Relaxed structures from a DFT study of Ca on Ga's site next to interstitial H in Ga2O3 (C2/m); at a 6-fold site of Ga

They can include metastable forms, forms that only their symmetry keeps from distorting, and reference structures, such as a clean host or a free molecule. Many lattices were held, and may come from another functional. Learned potentials proposed many of the starting structures, and made any amorphous part.

A supercell with the defect (1 Ca, 67 Ga, 1 H and 102 O atoms), relaxed in r2SCAN:
171
Lattice="-3.3507 -4.5598 -11.2842 -1.3888 -12.1593 5.641 -10.8679 6.0797 -5.6454" pbc="T T T"
Ga -13.486 1.517 -15.257
O -13.018 -4.574 -13.499
O -13.025 -1.524 -13.496
O -13.011 1.531 -13.485
Ga -10.192 -3.054 -12.952
Ga -10.174 -0.013 -12.958
O -9.186 -4.574 -12.666
O -9.191 -1.542 -12.655
Ga -13.413 -6.087 -12.336
Ga -13.398 -3.048 -12.349
Ga -13.364 0 -12.332
O -11.512 -6.099 -11.64
O -5.378 -4.57 -11.603
O -11.53 -3.039 -11.648
O -11.505 -0.006 -11.638
O -7.434 -6.081 -10.963
O -13.595 -4.564 -10.951
O -13.588 -7.613 -10.941
O -7.451 -3.074 -10.904
O -13.578 -1.522 -10.943
Ga -11.697 -10.666 -10.261
Ga -11.737 -4.541 -10.261
Ga -11.714 -7.619 -10.234
Ga -5.518 -6.101 -10.247
Ga -5.56 -3.048 -10.227
Ga -11.7 -1.512 -10.24
Ga -11.686 1.526 -10.23
O -9.836 -4.516 -9.966
O -3.629 -6.077 -9.891
O -9.793 -1.507 -9.907
O -9.786 1.519 -9.904
O -9.782 -7.635 -9.806
Ga -8.889 -6.058 -9.836
Ga -8.765 -9.197 -9.661
Ga -8.806 -3.023 -9.611
Ga -8.779 0.007 -9.628
O -12.069 -12.177 -9.085
O -12.103 -9.158 -9.12
O -5.915 -7.587 -9.053
O -12.1 -6.06 -9.129
O -12.075 -3.029 -9.086
O -5.923 -1.534 -9.072
O -12.069 0.007 -9.084
O -12.045 3.051 -9.074
O -5.94 -4.6 -9.015
H -7.279 -5.288 -8.432
O -8.121 -5.738 -8.121
O -8.152 -9.38 -7.979
O -8.293 0.018 -7.856
O -8.304 -12.226 -7.843
O -8.328 -2.993 -7.839
Ga -5.453 -13.683 -7.301
Ga -5.458 -10.651 -7.315
Ga -11.648 -9.149 -7.339
Ga -5.371 -7.605 -7.281
Ga -11.688 -6.057 -7.341
Ga -11.58 -3.036 -7.317
Ga -5.448 -1.5 -7.304
Ga -11.582 0.004 -7.315
Ga -11.563 3.038 -7.307
Ga -5.349 -4.533 -7.245
O -10.786 -7.589 -7.091
O -10.584 -4.578 -7.075
O -4.446 -12.169 -7.028
O -10.586 -10.639 -7.048
O -4.421 -9.15 -7.042
O -4.387 -6.068 -7.024
O -4.409 -2.995 -7.012
O -10.582 -1.515 -7.03
O -10.575 1.516 -7.023
O -10.573 4.559 -7.015
Ca -8.654 -7.59 -6.84
Ga -8.669 -13.707 -6.672
Ga -8.656 -10.682 -6.697
Ga -2.512 -3.027 -6.67
Ga -8.673 -1.474 -6.687
Ga -8.663 1.532 -6.697
Ga -8.707 -4.451 -6.61
O -6.774 -13.71 -5.98
O -6.748 -10.685 -5.981
O -12.918 -9.137 -5.97
O -12.937 -6.045 -5.966
O -6.75 -4.521 -6.016
O -6.773 -1.508 -5.995
O -6.772 1.521 -5.995
O -6.606 -7.579 -5.912
O -8.834 -12.201 -5.289
O -8.802 -9.26 -5.255
O -8.805 -5.904 -5.274
O -2.702 -4.556 -5.29
O -8.837 -2.987 -5.277
O -2.692 -1.509 -5.281
O -8.836 0.012 -5.296
O -8.832 3.037 -5.302
Ga -6.938 -12.164 -4.593
Ga -6.941 -9.123 -4.603
Ga -13.048 -7.593 -4.591
Ga -6.926 -6.075 -4.601
Ga -6.924 -3.029 -4.597
Ga -6.942 0.007 -4.603
Ga -6.948 3.033 -4.602
O -11.127 -7.593 -4.286
O -11.172 -4.546 -4.276
O -5.018 -3.031 -4.259
O -11.159 -1.517 -4.278
O -5.035 -0.001 -4.254
O -11.16 1.528 -4.269
O -5.044 -15.22 -4.23
O -5.028 -12.181 -4.249
O -5.029 -9.134 -4.237
O -5.018 -6.063 -4.24
Ga -4.033 -13.696 -3.963
Ga -4.041 -10.654 -3.968
Ga -10.143 -9.133 -3.998
Ga -4.043 -7.602 -3.985
Ga -10.148 -6.055 -3.998
Ga -4.019 -4.553 -3.971
Ga -10.175 -3.032 -3.968
Ga -4.022 -1.511 -3.979
Ga -10.169 0.004 -3.981
Ga -10.147 3.038 -3.983
O -7.311 -1.516 -3.451
O -7.281 -10.655 -3.427
O -7.342 -7.591 -3.44
O -7.27 -4.536 -3.438
O -7.318 1.514 -3.44
O -3.526 -13.67 -2.195
O -3.549 -10.644 -2.195
O -9.694 -9.119 -2.215
O -3.553 -7.6 -2.209
O -9.688 -6.071 -2.218
O -3.533 -4.554 -2.206
O -9.679 -3.043 -2.206
O -3.536 -1.523 -2.21
O -3.552 1.499 -2.193
Ga -6.824 -10.627 -1.66
Ga -6.834 -7.588 -1.676
Ga -6.822 -4.551 -1.665
Ga -6.85 -1.524 -1.685
O -5.831 -12.151 -1.364
O -5.833 -9.104 -1.373
O -5.824 -6.072 -1.391
O -11.965 -4.56 -1.37
O -5.832 -3.025 -1.336
Ga -10.05 -7.599 -1.073
Ga -3.915 -6.084 -1.057
Ga -10.052 -4.563 -1.054
Ga -3.906 -3.046 -1.065
Ga -3.918 -0.012 -1.056
Ga -3.936 -12.153 -1.026
Ga -3.926 -9.113 -1.046
O -2.036 -9.116 -0.353
O -8.172 -7.607 -0.369
O -2.036 -6.077 -0.358
O -8.159 -4.555 -0.36
O -2.024 -3.035 -0.34
O -10.228 -6.09 0.329
O -4.084 -4.551 0.326
O -4.107 -10.623 0.364
O -4.093 -7.596 0.355
Ga -2.2 -7.606 1.038
Ga -2.217 -10.635 1.06
Ga -2.206 -4.564 1.06
O -6.449 -6.124 1.322
O -6.435 -9.13 1.382
Ga -5.431 -10.639 1.675
Ga -5.425 -7.617 1.672
O -2.565 -12.161 2.221
O -2.574 -9.118 2.209
O -2.522 -6.095 2.186
Ga -2.089 -12.16 3.991

A supercell with the defect (1 Ca, 31 Ga, 1 H and 48 O atoms), relaxed in r2SCAN:
81
Lattice="-7.5171 -1.5199 5.6388 -6.1283 7.5996 -0.0022 -4.7395 -7.5996 -5.6432" pbc="T T T"
O -8.848 -3.006 -5.288
Ga -6.927 -6.08 -4.621
Ga -6.945 -3.056 -4.599
O -5.022 -6.072 -4.238
O -11.171 -1.525 -4.222
Ga -4.016 -4.567 -3.952
Ga -10.184 -3.046 -3.977
Ga -10.169 -0.002 -3.984
O -7.363 -7.599 -3.462
O -7.347 -1.553 -3.465
O -7.291 -4.566 -3.444
O -3.412 -1.784 -2.333
O -9.657 -6.068 -2.212
O -9.655 -3.029 -2.222
O -9.656 -0.009 -2.215
O -9.666 2.982 -2.185
Ga -6.824 -4.566 -1.674
Ga -12.96 -3.021 -1.661
Ga -6.902 -1.551 -1.685
Ga -12.99 -0.001 -1.712
Ga -6.952 1.542 -1.688
O -11.916 -4.514 -1.392
O -5.84 -3.039 -1.395
O -6.051 0.01 -1.426
O -11.972 1.499 -1.391
O -5.847 3.015 -1.432
O -11.972 -1.497 -1.342
Ca -3.916 0.012 -1.213
Ga -10.016 -7.587 -1.055
Ga -10.016 -4.542 -1.066
Ga -10.049 -1.524 -1.069
Ga -3.918 -3.077 -1.042
Ga -10.07 1.496 -1.042
O -8.161 -4.547 -0.37
O -14.277 -0.012 -0.354
O -14.282 -3.029 -0.348
O -8.186 -1.537 -0.325
O -1.87 0.019 -0.277
O -8.194 1.529 -0.295
O -8.137 4.518 -0.335
O -10.228 -6.061 0.338
O -10.221 -3.029 0.323
O -16.357 -1.518 0.34
O -10.217 -0.009 0.316
O -4.063 -1.655 0.383
O -4.069 1.687 0.356
O -10.243 3.004 0.376
Ga -8.276 -0.016 1.03
Ga -14.494 1.54 1.017
Ga -8.331 6.075 1.02
Ga -8.348 -3.024 1.061
Ga -14.487 -1.534 1.064
Ga -8.352 3.038 1.065
O -12.563 -4.603 1.317
O -12.601 1.562 1.31
O -6.445 -3.013 1.384
Ga -11.662 0.022 1.445
O -6.376 0.008 1.375
O -6.439 3.028 1.393
O -12.558 -1.552 1.489
Ga -11.54 -3.113 1.624
Ga -5.386 -1.528 1.655
Ga -5.383 1.54 1.651
Ga -11.59 3.066 1.668
O -8.67 -4.558 2.183
O -8.697 -1.49 2.234
O -14.872 0.023 2.159
O -8.681 4.55 2.219
O -8.713 1.475 2.271
H -10.048 0.79 2.845
O -10.893 0.34 3.157
O -11.087 3.08 3.435
O -11.058 6.092 3.433
Ga -8.146 -1.518 3.999
Ga -8.126 1.552 4.04
Ga -14.369 3.039 3.961
O -7.165 0.016 4.264
O -13.332 4.535 4.257
Ga -11.43 4.591 4.592
Ga -11.489 1.621 4.654
O -9.538 1.545 5.255

A supercell with the defect (1 Ca, 31 Ga, 1 H and 48 O atoms), relaxed in HSE06:
81
Lattice="-7.5171 -1.5199 5.6388 -6.1283 7.5996 -0.0022 -4.7395 -7.5996 -5.6432" pbc="T T T"
O -8.846 -3.008 -5.278
Ga -6.919 -6.08 -4.613
Ga -6.939 -3.057 -4.598
O -5.013 -6.073 -4.242
O -11.164 -1.525 -4.23
Ga -4.022 -4.565 -3.957
Ga -10.189 -3.045 -3.979
Ga -10.173 -0.003 -3.988
O -7.339 -7.6 -3.455
O -7.325 -1.554 -3.466
O -7.265 -4.566 -3.441
O -3.442 -1.775 -2.333
O -9.681 -6.066 -2.215
O -9.678 -3.028 -2.223
O -9.677 -0.01 -2.219
O -9.693 2.984 -2.188
Ga -6.819 -4.565 -1.669
Ga -12.954 -3.024 -1.658
Ga -6.899 -1.55 -1.685
Ga -12.984 -0.001 -1.706
Ga -6.944 1.539 -1.689
O -11.922 -4.519 -1.388
O -5.848 -3.037 -1.388
O -6.053 0.008 -1.438
O -11.977 1.499 -1.387
O -5.85 3.014 -1.426
O -11.976 -1.5 -1.346
Ca -3.919 0.012 -1.187
Ga -10.019 -7.586 -1.059
Ga -10.019 -4.542 -1.066
Ga -10.053 -1.523 -1.07
Ga -3.92 -3.073 -1.047
Ga -10.073 1.496 -1.048
O -8.165 -4.549 -0.379
O -14.285 -3.029 -0.36
O -14.284 -0.012 -0.367
O -8.188 -1.536 -0.334
O -1.867 0.021 -0.278
O -8.196 1.528 -0.307
O -8.139 4.518 -0.346
O -10.224 -6.06 0.349
O -10.218 -3.029 0.332
O -16.354 -1.521 0.348
O -10.22 -0.008 0.317
O -4.059 -1.661 0.399
O -4.065 1.694 0.37
O -10.241 3.003 0.384
Ga -8.273 -0.015 1.029
Ga -14.494 1.542 1.021
Ga -8.327 6.074 1.028
Ga -8.346 -3.023 1.065
Ga -14.487 -1.534 1.064
Ga -8.351 3.038 1.062
O -12.557 -4.6 1.313
O -12.598 1.558 1.305
O -6.44 -3.018 1.38
Ga -11.661 0.022 1.443
O -6.367 0.009 1.363
O -6.436 3.03 1.388
O -12.552 -1.548 1.467
Ga -11.546 -3.109 1.623
Ga -5.395 -1.531 1.652
Ga -5.391 1.542 1.65
Ga -11.594 3.061 1.666
O -8.653 -4.556 2.188
O -8.67 -1.489 2.236
O -14.852 0.023 2.16
O -8.658 4.547 2.221
O -8.701 1.471 2.269
H -10.055 0.77 2.858
O -10.903 0.336 3.155
O -11.112 3.078 3.434
O -11.085 6.092 3.43
Ga -8.141 -1.516 4.004
Ga -8.125 1.55 4.037
Ga -14.361 3.038 3.964
O -7.169 0.018 4.269
O -13.337 4.536 4.261
Ga -11.432 4.592 4.588
Ga -11.491 1.626 4.663
O -9.537 1.546 5.248

A supercell with the defect (1 Ca, 31 Ga, 1 H and 48 O atoms), relaxed in PBEsol:
81
Lattice="-7.5171 -1.5199 5.6388 -6.1283 7.5996 -0.0022 -4.7395 -7.5996 -5.6432" pbc="T T T"
O -8.85 -3.008 -5.289
Ga -6.926 -6.08 -4.617
Ga -6.945 -3.057 -4.595
O -5.019 -6.073 -4.237
O -11.172 -1.525 -4.22
Ga -4.016 -4.568 -3.951
Ga -10.188 -3.047 -3.979
Ga -10.17 -0.004 -3.985
O -7.37 -7.599 -3.46
O -7.353 -1.553 -3.464
O -7.298 -4.567 -3.442
O -3.405 -1.777 -2.332
O -9.65 -6.068 -2.213
O -9.652 -3.029 -2.225
O -9.65 -0.009 -2.217
O -9.659 2.984 -2.184
Ga -6.823 -4.564 -1.673
Ga -12.96 -3.022 -1.662
Ga -6.9 -1.547 -1.685
Ga -12.989 0 -1.711
Ga -6.949 1.536 -1.687
O -11.918 -4.516 -1.395
O -5.842 -3.037 -1.396
O -6.044 0.009 -1.418
O -11.974 1.501 -1.393
O -5.852 3.013 -1.432
O -11.976 -1.498 -1.339
Ca -3.909 0.019 -1.22
Ga -10.016 -7.589 -1.06
Ga -10.015 -4.543 -1.07
Ga -10.052 -1.524 -1.074
Ga -3.92 -3.071 -1.046
Ga -10.071 1.496 -1.046
O -8.161 -4.547 -0.369
O -14.277 -0.014 -0.352
O -14.282 -3.031 -0.346
O -8.186 -1.538 -0.327
O -1.871 0.02 -0.276
O -8.194 1.528 -0.291
O -8.139 4.521 -0.334
O -10.228 -6.062 0.338
O -10.222 -3.03 0.321
O -16.357 -1.52 0.338
O -10.218 -0.01 0.312
O -4.064 -1.646 0.379
O -4.07 1.682 0.354
O -10.245 3.004 0.376
Ga -8.274 -0.021 1.031
Ga -14.495 1.538 1.021
Ga -8.333 6.078 1.023
Ga -8.347 -3.026 1.064
Ga -14.485 -1.535 1.067
Ga -8.356 3.04 1.067
O -12.56 -4.604 1.317
O -12.601 1.559 1.309
O -6.442 -3.013 1.382
O -6.375 0.009 1.38
O -6.443 3.026 1.395
O -12.556 -1.552 1.498
Ga -11.657 0.021 1.451
Ga -11.539 -3.115 1.626
Ga -5.385 -1.528 1.654
Ga -5.383 1.54 1.651
Ga -11.595 3.064 1.669
O -8.676 -4.559 2.184
O -8.701 -1.493 2.234
O -14.88 0.019 2.162
O -8.691 4.551 2.219
O -8.733 1.468 2.279
H -10.02 0.823 2.822
O -10.878 0.345 3.154
O -11.084 3.079 3.434
O -11.052 6.09 3.432
Ga -8.147 -1.519 3.999
Ga -8.124 1.549 4.047
Ga -14.37 3.036 3.961
O -7.165 0.014 4.263
O -13.336 4.533 4.256
Ga -11.49 1.617 4.649
Ga -11.432 4.59 4.588
O -9.537 1.543 5.26

A supercell with the defect (1 Ca, 31 Ga, 1 H and 48 O atoms), relaxed in RPBE:
81
Lattice="-7.5171 -1.5199 5.6388 -6.1283 7.5996 -0.0022 -4.7395 -7.5996 -5.6432" pbc="T T T"
O -8.86 -3.004 -5.3
Ga -6.938 -6.079 -4.621
Ga -6.955 -3.057 -4.587
O -5.03 -6.072 -4.222
O -11.184 -1.522 -4.195
Ga -10.183 -3.045 -3.976
Ga -10.165 -0.002 -3.981
Ga -4.006 -4.571 -3.946
O -7.419 -7.597 -3.462
O -7.398 -1.552 -3.454
O -7.35 -4.569 -3.441
O -3.355 -1.784 -2.336
O -9.602 -6.069 -2.22
O -9.604 -3.026 -2.231
O -9.603 -0.007 -2.221
O -9.606 2.983 -2.188
Ga -6.829 -4.563 -1.681
Ga -12.966 -3.016 -1.664
Ga -6.902 -1.545 -1.683
Ga -12.997 0.003 -1.723
Ga -6.955 1.533 -1.687
O -5.849 3.013 -1.45
O -11.907 -4.508 -1.409
O -5.831 -3.037 -1.416
O -6.038 0.01 -1.397
O -11.966 1.501 -1.408
O -11.972 -1.492 -1.336
Ca -3.901 0.017 -1.254
Ga -10.004 -7.59 -1.067
Ga -10.003 -4.542 -1.079
Ga -3.913 -3.073 -1.05
Ga -10.042 -1.523 -1.082
Ga -10.062 1.497 -1.05
O -8.15 -4.544 -0.36
O -14.269 -3.032 -0.33
O -8.176 -1.538 -0.312
O -14.261 -0.017 -0.339
O -1.872 0.019 -0.277
O -8.185 1.53 -0.278
O -8.127 4.522 -0.318
O -10.238 -6.063 0.323
O -10.233 -3.028 0.31
O -16.368 -1.519 0.327
O -10.223 -0.01 0.307
O -4.082 1.667 0.329
O -4.076 -1.634 0.355
O -10.254 3.006 0.366
Ga -8.279 -0.019 1.042
Ga -14.501 1.535 1.024
Ga -8.344 6.081 1.021
Ga -8.358 -3.024 1.073
Ga -14.493 -1.538 1.076
Ga -8.361 3.041 1.079
O -12.567 -4.608 1.329
O -12.607 1.561 1.317
O -6.449 -3.008 1.396
Ga -11.665 0.016 1.442
O -6.383 0.007 1.405
O -6.443 3.027 1.405
O -12.565 -1.558 1.543
Ga -11.532 -3.121 1.632
Ga -5.373 1.537 1.649
Ga -5.374 -1.525 1.654
Ga -11.591 3.068 1.672
O -8.712 -4.564 2.184
O -8.757 -1.491 2.244
O -14.922 0.016 2.167
O -8.739 4.556 2.225
O -8.744 1.477 2.284
H -10.029 0.816 2.824
O -10.871 0.341 3.149
O -11.037 3.079 3.427
O -10.999 6.089 3.426
Ga -8.15 -1.52 3.994
Ga -8.121 1.553 4.048
Ga -14.381 3.036 3.957
O -13.329 4.531 4.245
O -7.157 0.012 4.253
Ga -11.49 1.616 4.639
Ga -11.422 4.589 4.58
O -9.531 1.54 5.265
